Relaxed structures from a DFT study of an O vacancy near the interface of amorphous Al2O3 on amorphous InGaZn4O7

They can include metastable forms and reference structures, such as a clean host or a free molecule. Learned potentials proposed many of the starting structures, and made any amorphous part.

A periodic cell (Al52Ga11In11O154Zn44, charge +2), relaxed in r2SCAN:
272
Lattice="11 0 0 0 11 0 0 0 25.5228" pbc="T T T"
Al 3.613 1.294 0.064
Zn 3.622 4.271 0.114
Zn 2.49 6.77 0.063
Zn 0.562 1.291 0.203
O 5.589 3.841 0.199
Zn 4.909 9.175 0.218
Al 10.704 4.56 0.319
O 8.57 7.682 0.268
Ga 6.682 0.426 0.539
Zn 10.601 7.888 0.457
In 7.567 5.611 0.607
O 6.874 9.587 0.643
O 3.168 8.765 0.74
O 2.944 5.546 1.408
Zn 8.675 2.17 1.476
O 3.979 1.847 1.699
O 10.484 1.533 1.853
O 6.897 1.273 2.141
O 7.843 3.83 2.056
O 10.756 4.524 2.119
O 0.803 7.65 2.155
In 7.868 8.455 2.163
In 5.745 3.129 2.304
Zn 1.239 5.765 2.514
O 7.585 6.429 2.542
Zn 2.346 8.914 2.567
Zn 4.036 6.392 2.705
Zn 10.8 10.9 2.857
O 9.595 9.351 2.97
O 1.722 10.681 3
Ga 3.069 0.963 3.085
Zn 0.329 2.813 3.172
O 4.907 4.852 3.299
In 8.855 4.818 3.615
O 3.796 7.989 3.626
O 6.998 9.582 3.645
Zn 10.653 7.848 3.739
O 2.177 2.47 3.777
O 4.432 10.998 3.837
Zn 6.327 0.624 3.907
O 5.553 2.527 4.387
O 2.001 5.535 4.366
Zn 5.335 8.956 4.491
Ga 8.667 10.049 4.626
O 10.206 3.387 4.702
In 3.413 3.844 4.736
O 10.297 0.181 4.803
Zn 5.831 5.754 4.782
O 9.923 6.292 4.756
O 0.965 8.415 5.045
Zn 2.62 7.358 5.154
O 7.612 5.031 5.34
O 7.689 0.445 5.381
Zn 0.975 10.359 5.419
O 6.375 7.403 5.571
Zn 4.328 0.53 5.72
In 0.386 4.895 5.669
O 9.017 8.61 5.705
Zn 9.47 1.635 5.915
Ga 8.147 6.898 5.924
O 4.692 4.709 6.067
O 2.482 0.295 6.193
In 6.474 3.256 6.212
O 5.109 9.783 6.221
O 1.878 3.652 6.601
In 10.726 8.033 6.824
O 3.324 7.776 6.872
O 5.42 1.483 7.041
Zn 1.581 1.717 7.027
Zn 6.674 10.839 6.962
O 8.222 2.479 7.152
Zn 5.43 8.194 7.294
O 0.594 6.182 7.362
Zn 2.88 9.642 7.447
O 0.801 9.634 7.478
O 10.757 1.557 7.564
O 8.86 6.992 7.711
Zn 4.701 5.148 7.961
O 6.241 4.035 8.227
Zn 2.386 6.808 8.219
O 6.785 9.585 8.419
Zn 9.735 2.913 8.535
Ga 1.995 3.886 8.491
O 5.637 6.76 8.547
Zn 4.273 1.242 8.596
Zn 0.084 10.967 8.683
Zn 7.037 2.369 8.812
O 2.588 2.172 8.865
Zn 7.274 5.608 8.936
Zn 10.249 5.744 8.941
O 3.889 10.352 8.942
O 3.137 5.165 9.11
O 8.798 4.497 9.329
In 8.368 8.55 9.289
O 0.412 4.06 9.376
O 9.571 10.196 9.68
O 2.311 7.807 9.798
O 5.74 1.398 9.942
O 8.608 2.066 10.072
Zn 5.701 10.243 10.074
O 10.419 7.199 10.207
O 1.194 0.028 10.283
O 7.536 7.052 10.448
Zn 5.527 7.289 10.407
In 2.859 9.64 10.702
Ga 8.586 0.395 10.819
In 2.189 1.741 10.985
Ga 1.066 7.304 11.025
Ga 8.452 3.695 11.116
Zn 3.474 5.132 11.226
O 4.769 8.851 11.242
O 6.626 3.934 11.315
O 7.262 10.252 11.258
Ga 5.441 2.497 11.383
Zn 0.439 4.418 11.358
Zn 10.82 10.043 11.442
O 3.738 3.214 11.491
O 3.531 0.344 11.796
O 9.639 4.962 11.822
Zn 8.996 6.939 11.762
O 4.948 6.149 11.941
O 1.709 5.808 12.004
O 1.209 8.836 12.035
O 0.735 2.686 12.142
O 9.758 0.438 12.219
O 9.428 8.647 12.63
Zn 6.481 5.316 12.762
O 8.464 2.671 12.866
Zn 4.743 7.85 12.981
Zn 7.77 9.576 13.008
O 5.673 1.624 13.101
Ga 10.197 2.012 13.139
Al 4.153 0.541 13.405
O 8.019 6.227 13.6
Zn 0.029 8.58 13.687
Zn 9.681 5.275 13.789
O 3.016 7.536 13.862
Zn 4.322 3.282 14.038
Al 2.009 6.082 14.007
Ga 7.126 2.433 14.1
Zn 1.594 2.686 14.134
O 6.356 8.31 14.085
O 2.726 4.438 14.2
O 0.224 6.661 14.211
O 3.225 1.677 14.272
O 6.189 4.078 14.314
O 4.239 9.98 14.306
O 0.24 1.238 14.391
O 10.52 3.708 14.377
O 7.224 10.625 14.577
O 1.248 9.614 14.83
Al 2.871 8.921 14.928
Al 7.583 7.305 14.961
Al 5.798 9.749 15.221
Al 0.376 10.992 15.538
O 7.808 1.883 15.743
O 9.052 7.82 15.834
O 9.723 10.416 15.944
Al 8.138 0.174 15.95
Al 5.897 4.766 16.041
O 4.359 5.701 15.995
O 1.829 6.015 15.974
Al 0.184 6.704 16.041
O 4.592 3.25 16.137
Al 10.752 3.759 16.097
Al 2.967 4.443 16.12
O 1.494 3.259 16.24
O 6.852 6.353 16.233
O 5.333 0.156 16.513
O 10.098 5.404 16.564
O 3.198 8.415 16.58
O 6.35 8.879 16.676
O 7.387 4.132 16.973
Al 9.735 8.961 16.962
O 0.91 0.517 17.051
Al 4.831 1.773 17.071
O 0.331 8.182 17.061
O 9.855 2.838 17.232
Al 3.509 6.501 17.386
Al 1.608 1.99 17.5
Al 7.959 2.514 17.51
Al 8.526 5.371 17.501
O 7.735 0 17.703
Al 6.425 7.448 17.785
Al 1.921 8.647 17.802
O 3.277 1.532 17.915
O 3.074 4.728 17.909
Al 6.073 10.227 17.928
O 6.156 2.309 18.19
O 5.015 6.571 18.438
O 7.777 6.586 18.569
O 2.407 7.192 18.615
O 9.476 9.414 18.672
O 2.187 10.019 18.838
O 1.09 2.918 18.916
O 8.78 1.885 19.091
Al 10.19 3.056 19.085
O 9.172 4.56 19.067
O 6.014 8.82 19.072
Al 8.935 0.123 19.222
Al 3.298 0.332 19.219
O 5.058 0.106 19.263
Al 2.498 4.155 19.435
Al 5.723 3.091 19.689
O 6.442 4.678 20.046
O 3.922 3.096 20.092
O 1.147 5.257 20.066
Al 8.18 5.591 20.123
Al 5.188 5.926 20.072
Al 9.982 8.484 20.074
O 0.71 8.382 20.188
O 10.667 0.222 20.279
Al 2.014 6.934 20.317
Al 1.174 10.118 20.417
O 9.322 6.966 20.477
Al 5.044 8.632 20.541
O 3.576 5.575 20.649
O 7.753 10.811 20.558
Al 6.088 0.337 20.741
O 2.451 0.398 20.793
O 10.525 3.002 20.951
O 3.31 8.329 20.964
O 5.884 2.04 21.114
O 5.842 7.152 21.209
Al 0.595 4.314 21.414
O 5.314 9.998 21.61
Al 10.737 1.397 21.676
O 9.472 9.16 21.67
Al 4.25 2.613 21.826
O 8.36 5.479 22.014
O 2.207 3.738 22.082
O 1.824 6.606 22.136
Al 9.005 7.235 22.192
Al 8.364 10.476 22.236
O 0.939 10.045 22.384
Al 3.288 5.32 22.501
Al 2.345 0.298 22.579
O 9.241 1.09 22.566
Al 2.95 8.068 22.711
O 3.971 1.131 22.789
O 4.724 4.061 22.812
O 1.071 1.596 22.95
O 6.821 0.322 23.047
O 10.815 4.779 22.96
Al 5.934 7.202 23.093
O 7.632 7.789 23.087
O 4.177 6.829 23.191
Al 8.995 4.502 23.285
O 10.402 7.462 23.283
Al 5.08 10.597 23.3
O 7.555 3.341 23.43
Al 10.565 9.285 23.359
O 3.268 9.826 23.483
Al 7.906 1.623 23.589
Al 0.776 6.341 23.625
Al 1.672 3.228 23.787
O 8.894 9.887 23.92
Al 6.035 4.176 23.993
O 5.77 8.868 24.049
O 2.328 5.088 24.129
O 1.889 7.874 24.179
O 6.429 5.867 24.317
Al 7.685 8.782 24.578
O 3.063 2.688 24.758
Al 2.056 9.538 24.977
O 5.03 0.277 25.149
O 0.445 3.136 25.134
O 9.112 4.692 25.067
O 0.248 9.536 25.08
O 8.045 1.387 25.312
O 0.376 6.132 25.428
O 2.176 0.271 25.506

A periodic cell (Al52Ga11In11O154Zn44, charge +2), relaxed in HSE06:
272
Lattice="11 0 0 0 11 0 0 0 25.5228" pbc="T T T"
Al 3.612 1.312 0.036
Zn 0.54 1.283 0.141
Zn 3.569 4.379 0.055
O 5.593 3.913 0.199
O 8.528 7.676 0.224
Zn 4.898 9.178 0.175
Al 10.713 4.527 0.272
Zn 10.516 7.902 0.325
Zn 2.197 6.957 0.394
Ga 6.674 0.421 0.525
In 7.547 5.575 0.582
O 6.861 9.586 0.62
O 3.166 8.858 0.758
O 2.856 5.525 1.429
Zn 8.678 2.166 1.46
O 3.996 1.83 1.682
O 10.486 1.503 1.817
O 10.791 4.413 2.045
O 6.887 1.263 2.129
O 7.861 3.82 2.082
O 0.922 7.652 2.052
In 7.846 8.432 2.116
In 5.766 3.13 2.263
O 7.591 6.417 2.491
Zn 2.401 8.967 2.597
Zn 1.1 5.738 2.67
Zn 3.924 6.331 2.744
Zn 10.789 10.889 2.821
O 9.582 9.344 2.867
O 1.719 10.71 3.035
Ga 3.078 0.981 3.068
Zn 0.336 2.783 3.142
O 4.947 4.847 3.268
In 8.916 4.84 3.582
Zn 10.699 7.915 3.634
O 3.798 7.976 3.636
O 6.99 9.536 3.617
O 2.209 2.478 3.791
O 4.424 0.038 3.868
Zn 6.324 0.635 3.915
O 10.409 6.098 4.282
O 5.625 2.558 4.37
O 2.166 5.511 4.398
Zn 5.33 8.941 4.494
Ga 8.645 9.981 4.57
O 10.219 3.318 4.711
In 3.505 3.822 4.686
Zn 5.902 5.705 4.729
O 10.248 0.102 4.779
O 0.968 8.419 5.017
Zn 2.633 7.373 5.169
O 7.759 5.217 5.34
O 7.688 0.354 5.393
O 9.046 8.365 5.42
Zn 0.952 10.352 5.389
In 0.472 4.827 5.615
O 6.196 7.385 5.629
Zn 4.24 0.453 5.761
Zn 9.444 1.612 5.89
O 4.762 4.664 6.051
Ga 7.929 6.989 6.055
In 6.425 3.209 6.25
O 5.107 9.773 6.218
O 2.406 0.259 6.263
O 1.892 3.633 6.637
In 10.681 7.982 6.733
O 3.23 7.797 6.929
O 5.354 1.469 7.038
Zn 6.626 10.834 6.969
Zn 1.536 1.725 7.053
O 8.164 2.453 7.139
O 0.504 6.144 7.314
Zn 5.271 8.22 7.356
O 0.656 9.591 7.472
Zn 2.7 9.628 7.545
O 10.703 1.543 7.567
O 8.817 7.152 7.718
Zn 4.686 5.159 7.94
Zn 2.289 6.78 8.243
O 6.212 4.028 8.251
Zn 9.691 2.908 8.53
Ga 1.978 3.87 8.521
O 6.738 9.614 8.462
Zn 4.232 1.215 8.614
O 5.609 6.763 8.572
Zn 0.015 10.947 8.693
Zn 7.004 2.372 8.845
O 2.55 2.156 8.9
Zn 7.211 5.578 9.032
Zn 10.233 5.744 8.96
O 3.829 10.329 8.957
O 3.117 5.165 9.089
O 8.778 4.503 9.33
In 8.302 8.581 9.326
O 0.395 4.065 9.393
O 9.519 10.195 9.719
O 2.264 7.816 9.806
O 5.697 1.399 9.962
O 8.576 2.07 10.088
Zn 5.67 10.26 10.122
O 1.166 0.011 10.279
O 10.414 7.162 10.254
Zn 5.493 7.29 10.434
O 7.513 7.064 10.47
In 2.826 9.633 10.73
Ga 8.566 0.408 10.858
In 2.153 1.719 11.003
Ga 8.435 3.683 11.142
Ga 1.054 7.297 11.06
O 6.61 3.926 11.332
Zn 3.457 5.118 11.267
O 4.733 8.853 11.259
O 7.237 10.28 11.301
Ga 5.408 2.497 11.405
Zn 0.417 4.412 11.381
O 3.706 3.201 11.478
Zn 10.79 10.027 11.45
O 3.491 0.336 11.822
O 9.612 4.943 11.846
Zn 8.984 6.941 11.78
O 1.697 5.801 12.025
O 4.933 6.148 11.966
O 1.194 8.835 12.054
O 9.761 0.451 12.226
O 0.722 2.677 12.159
O 9.423 8.655 12.647
Zn 6.464 5.307 12.794
O 8.447 2.653 12.887
Zn 4.724 7.855 13.008
Zn 7.763 9.576 13.036
O 5.646 1.629 13.118
Ga 10.188 2.011 13.165
Al 4.129 0.539 13.424
O 8.003 6.235 13.62
Zn 0.025 8.58 13.715
Zn 9.667 5.279 13.816
O 2.997 7.542 13.888
Al 2.002 6.082 14.048
Ga 7.111 2.422 14.124
Zn 4.31 3.269 14.103
O 6.348 8.322 14.099
Zn 1.579 2.683 14.162
O 2.716 4.437 14.225
O 0.216 6.662 14.233
O 3.208 1.673 14.29
O 6.178 4.066 14.339
O 4.227 9.982 14.33
O 0.222 1.239 14.418
O 10.507 3.707 14.398
O 7.215 10.636 14.598
O 1.238 9.626 14.862
Al 7.564 7.311 14.983
Al 2.855 8.925 14.957
Al 5.793 9.758 15.239
Al 0.365 0.002 15.572
O 7.8 1.88 15.764
O 9.037 7.82 15.85
Al 8.125 0.172 15.977
O 4.339 5.69 16.01
O 1.814 6.011 15.991
O 9.711 10.415 15.962
Al 10.748 3.765 16.114
Al 2.951 4.444 16.148
Al 5.885 4.767 16.065
Al 0.174 6.704 16.061
O 4.588 3.246 16.171
O 6.815 6.36 16.236
O 1.485 3.262 16.26
O 5.333 0.158 16.529
O 10.089 5.407 16.576
O 3.181 8.406 16.599
O 6.352 8.882 16.683
O 7.384 4.142 16.98
Al 9.724 8.959 16.975
O 0.885 0.545 17.079
Al 4.833 1.77 17.104
O 0.319 8.178 17.075
O 9.843 2.862 17.249
Al 3.502 6.496 17.403
Al 1.604 2.004 17.53
Al 7.957 2.525 17.523
Al 8.534 5.357 17.53
O 7.731 10.991 17.721
Al 6.416 7.445 17.789
Al 1.908 8.634 17.823
O 3.271 1.526 17.925
O 3.061 4.731 17.928
Al 6.073 10.223 17.939
O 6.163 2.317 18.204
O 5.011 6.564 18.439
O 7.773 6.584 18.567
O 2.405 7.186 18.629
O 9.475 9.416 18.68
O 2.186 10.016 18.835
O 1.083 2.937 18.934
O 8.782 1.881 19.088
Al 10.185 3.059 19.099
O 9.163 4.562 19.09
O 5.993 8.816 19.068
Al 8.937 0.123 19.229
Al 3.301 0.321 19.218
O 5.061 0.112 19.26
Al 2.502 4.176 19.469
Al 5.726 3.095 19.703
O 3.932 3.101 20.088
O 6.438 4.682 20.052
O 1.139 5.273 20.082
Al 8.169 5.605 20.133
Al 5.181 5.923 20.071
Al 9.986 8.492 20.079
O 0.711 8.387 20.175
O 10.668 0.224 20.276
Al 2.016 6.943 20.332
Al 1.175 10.12 20.416
O 9.308 6.984 20.478
Al 5.036 8.628 20.544
O 3.568 5.567 20.642
O 7.755 10.806 20.559
Al 6.091 0.336 20.742
O 2.456 0.394 20.783
O 10.514 2.998 20.955
O 3.313 8.321 20.978
O 5.878 2.036 21.117
O 5.846 7.15 21.189
Al 0.585 4.312 21.412
O 5.309 10.002 21.599
Al 10.739 1.394 21.672
O 9.495 9.173 21.672
Al 4.237 2.611 21.82
O 2.209 3.721 22.04
O 8.365 5.485 22.011
O 1.835 6.623 22.142
Al 9.025 7.228 22.199
Al 8.367 10.475 22.234
O 0.948 10.049 22.366
Al 3.28 5.313 22.496
Al 2.347 0.292 22.565
O 9.244 1.086 22.566
Al 2.97 8.039 22.738
O 3.964 1.128 22.782
O 4.715 4.051 22.808
O 1.081 1.589 22.924
O 10.802 4.789 22.945
O 6.822 0.317 23.031
O 7.634 7.809 23.046
Al 5.946 7.189 23.064
O 4.2 6.797 23.162
Al 8.993 4.5 23.278
O 10.428 7.467 23.283
Al 10.572 9.293 23.322
Al 5.076 10.601 23.283
O 7.548 3.338 23.414
O 3.27 9.817 23.472
Al 7.901 1.622 23.575
Al 0.823 6.327 23.642
Al 1.688 3.226 23.758
O 8.894 9.884 23.913
Al 6.031 4.182 23.975
O 5.769 8.86 24.023
O 2.28 5.058 24.084
O 1.932 7.845 24.229
O 6.463 5.864 24.274
Al 7.663 8.787 24.543
O 3.076 2.721 24.757
O 0.256 9.548 25.036
Al 2.064 9.554 24.95
O 5.031 0.289 25.125
O 0.426 3.111 25.061
O 9.1 4.664 25.061
O 8.023 1.394 25.298
O 0.318 6.129 25.41
O 2.174 0.294 25.46

A periodic cell (Al52Ga11In11O154Zn44, charge +1, net moment 1 μB), relaxed in HSE06:
272
Lattice="11 0 0 0 11 0 0 0 25.5228" pbc="T T T"
Al 3.611 1.317 0.02
Zn 3.595 4.369 0.052
Zn 0.551 1.319 0.189
O 5.587 3.902 0.183
O 8.546 7.69 0.237
Al 10.696 4.575 0.329
Zn 2.292 6.935 0.288
Zn 4.984 8.821 0.326
Zn 10.548 7.899 0.42
Ga 6.624 0.425 0.518
In 7.531 5.636 0.607
O 6.908 9.613 0.617
O 3.131 8.852 0.748
Zn 8.647 2.156 1.448
O 2.99 5.602 1.413
O 3.976 1.844 1.669
O 10.469 1.519 1.844
O 6.859 1.283 2.114
O 7.849 3.824 2.059
O 10.807 4.526 2.122
O 0.858 7.615 2.116
In 7.834 8.449 2.135
In 5.753 3.159 2.264
Zn 4.447 6.562 2.326
O 7.789 6.419 2.546
Zn 1.345 5.722 2.555
Zn 2.39 8.919 2.607
Zn 10.787 10.876 2.838
Ga 3.067 0.978 3.05
O 9.588 9.307 2.95
O 1.719 10.693 2.996
Zn 0.327 2.812 3.154
O 4.926 4.918 3.227
In 8.882 4.816 3.61
O 3.827 7.923 3.601
O 6.996 9.578 3.626
Zn 10.672 7.806 3.679
O 4.414 0.035 3.849
O 2.195 2.491 3.757
Zn 6.308 0.648 3.889
O 5.553 2.579 4.349
O 1.983 5.493 4.417
Zn 5.328 8.936 4.455
In 3.471 3.898 4.592
Ga 8.648 10.018 4.604
O 10.202 3.38 4.692
O 10.27 0.148 4.787
Zn 5.821 5.746 4.755
O 9.955 6.283 4.798
O 0.98 8.395 4.998
Zn 2.662 7.321 5.102
O 7.611 5.029 5.32
O 7.677 0.425 5.362
Zn 0.947 10.331 5.404
O 6.36 7.386 5.568
Zn 4.258 0.478 5.734
In 0.389 4.853 5.683
O 8.986 8.591 5.706
Zn 9.426 1.597 5.916
Ga 8.126 6.875 5.902
O 4.669 4.695 6.033
O 2.421 0.261 6.239
In 6.438 3.25 6.196
O 5.104 9.759 6.193
O 1.812 3.629 6.662
In 10.72 7.964 6.723
O 3.275 7.756 6.87
Zn 6.632 10.836 6.934
O 5.37 1.477 7.018
Zn 1.535 1.714 7.042
O 8.172 2.464 7.145
Zn 5.372 8.169 7.261
O 0.554 6.158 7.378
O 0.726 9.562 7.472
Zn 2.798 9.607 7.475
O 10.705 1.511 7.578
O 8.814 6.971 7.702
Zn 4.675 5.153 7.929
O 6.22 4.046 8.198
Zn 2.339 6.793 8.229
O 6.763 9.623 8.435
Zn 9.692 2.88 8.542
Ga 1.963 3.869 8.523
O 5.615 6.762 8.543
Zn 4.236 1.221 8.587
Zn 0.036 10.904 8.678
Zn 6.992 2.385 8.813
O 2.555 2.156 8.901
Zn 7.271 5.615 8.891
O 3.848 10.333 8.942
Zn 10.238 5.725 8.963
O 3.12 5.149 9.102
In 8.333 8.532 9.193
O 8.772 4.482 9.34
O 0.389 4.043 9.418
O 9.513 10.154 9.698
O 2.305 7.791 9.818
O 5.691 1.411 9.94
O 8.564 2.055 10.081
Zn 5.689 10.248 10.09
O 10.434 7.149 10.253
O 1.171 10.995 10.273
O 7.536 7.084 10.421
Zn 5.523 7.283 10.409
In 2.841 9.629 10.704
Ga 8.562 0.386 10.831
In 2.153 1.712 10.993
Ga 8.424 3.682 11.123
Ga 1.076 7.282 11.053
Zn 3.469 5.111 11.239
O 4.747 8.844 11.241
O 7.193 10.348 11.339
Ga 5.406 2.478 11.402
O 6.604 3.903 11.352
Zn 0.41 4.408 11.393
Zn 10.786 9.997 11.424
O 3.707 3.192 11.5
Zn 8.981 6.952 11.747
O 3.486 0.327 11.822
O 9.601 4.941 11.845
O 4.943 6.147 11.948
O 1.705 5.789 12.034
O 1.195 8.822 12.045
O 9.774 0.438 12.188
O 0.724 2.666 12.161
O 9.41 8.653 12.649
Zn 6.462 5.298 12.789
O 8.452 2.644 12.893
Zn 4.724 7.854 12.986
Zn 7.748 9.582 13.028
O 5.633 1.628 13.131
Ga 10.183 1.988 13.14
Al 4.118 0.536 13.424
O 7.995 6.236 13.616
Zn 0.022 8.574 13.7
Zn 9.66 5.279 13.806
O 3.002 7.538 13.888
Al 2.004 6.077 14.039
Ga 7.109 2.418 14.122
Zn 4.302 3.259 14.086
O 6.337 8.322 14.103
Zn 1.563 2.685 14.158
O 2.716 4.434 14.232
O 0.22 6.663 14.238
O 3.189 1.666 14.289
O 6.175 4.062 14.343
O 4.221 9.985 14.338
O 0.195 1.241 14.425
O 10.521 3.723 14.399
O 7.208 10.63 14.611
O 1.232 9.624 14.851
Al 7.557 7.31 14.979
Al 2.85 8.922 14.954
Al 5.784 9.755 15.25
Al 0.358 10.997 15.567
O 7.788 1.878 15.773
O 9.023 7.824 15.853
Al 8.117 0.171 15.987
O 4.337 5.685 16.014
O 1.82 6.011 15.997
O 9.706 10.417 15.972
Al 10.748 3.767 16.115
Al 2.953 4.435 16.146
Al 5.883 4.766 16.062
Al 0.182 6.702 16.063
O 4.58 3.239 16.168
O 6.808 6.361 16.235
O 1.483 3.257 16.264
O 5.322 0.155 16.552
O 10.092 5.412 16.587
O 3.171 8.41 16.599
O 6.338 8.884 16.696
O 7.381 4.143 16.983
Al 9.717 8.957 16.977
O 0.898 0.534 17.068
Al 4.827 1.771 17.112
O 0.315 8.181 17.074
O 9.839 2.866 17.25
Al 3.489 6.49 17.401
Al 1.606 1.996 17.53
Al 7.95 2.526 17.527
Al 8.533 5.356 17.535
O 7.722 10.989 17.731
Al 6.407 7.443 17.791
Al 1.905 8.642 17.828
O 3.271 1.523 17.942
O 3.057 4.724 17.929
Al 6.065 10.226 17.964
O 6.155 2.32 18.212
O 5.001 6.562 18.44
O 7.762 6.578 18.57
O 2.392 7.184 18.625
O 9.469 9.415 18.682
O 2.185 10.02 18.849
O 1.081 2.928 18.932
O 8.777 1.881 19.089
Al 10.182 3.057 19.102
O 9.158 4.56 19.095
O 5.989 8.809 19.079
Al 8.922 0.121 19.238
Al 3.3 0.324 19.244
O 5.06 0.106 19.309
Al 2.498 4.169 19.47
Al 5.719 3.086 19.718
O 3.923 3.096 20.099
O 6.434 4.678 20.058
O 1.134 5.264 20.081
Al 8.165 5.602 20.141
Al 5.178 5.922 20.073
Al 9.981 8.492 20.08
O 0.707 8.391 20.18
O 10.654 0.226 20.277
Al 2.012 6.938 20.33
Al 1.161 10.127 20.427
O 9.299 6.985 20.475
O 3.563 5.565 20.64
Al 5.035 8.627 20.555
O 7.742 10.8 20.567
Al 6.083 0.33 20.819
O 2.433 0.402 20.797
O 10.515 2.997 20.952
O 3.307 8.316 20.967
O 5.872 2.044 21.14
O 5.843 7.143 21.195
Al 0.583 4.309 21.419
O 5.296 9.973 21.644
Al 10.73 1.395 21.68
O 9.489 9.166 21.671
Al 4.223 2.617 21.838
O 8.372 5.494 22.021
O 2.207 3.729 22.055
O 1.828 6.616 22.134
Al 9.011 7.245 22.197
Al 8.37 10.467 22.239
O 0.92 10.072 22.379
Al 3.277 5.319 22.499
Al 2.33 0.31 22.586
O 9.23 1.088 22.56
Al 2.965 8.05 22.726
O 3.947 1.133 22.787
O 4.714 4.061 22.813
O 1.056 1.615 22.941
O 6.814 0.308 23.011
O 10.807 4.773 22.961
O 7.624 7.842 23.046
Al 5.945 7.196 23.077
O 4.192 6.809 23.164
Al 8.988 4.522 23.308
O 10.417 7.46 23.275
Al 5.054 10.562 23.348
O 7.561 3.342 23.421
Al 10.572 9.284 23.354
O 3.251 9.821 23.463
Al 7.888 1.617 23.573
Al 0.81 6.336 23.638
Al 1.659 3.255 23.781
O 8.905 9.892 23.914
Al 6.041 4.184 23.975
O 2.284 5.082 24.092
O 5.749 8.838 24.075
O 1.911 7.864 24.191
O 6.484 5.861 24.251
Al 7.676 8.802 24.566
O 3.052 2.733 24.758
Al 2.067 9.566 24.953
O 5.021 0.318 25.103
O 0.426 3.156 25.127
O 9.097 4.709 25.088
O 0.256 9.528 25.065
O 8 1.384 25.291
O 2.157 0.313 25.432
O 0.352 6.145 25.422
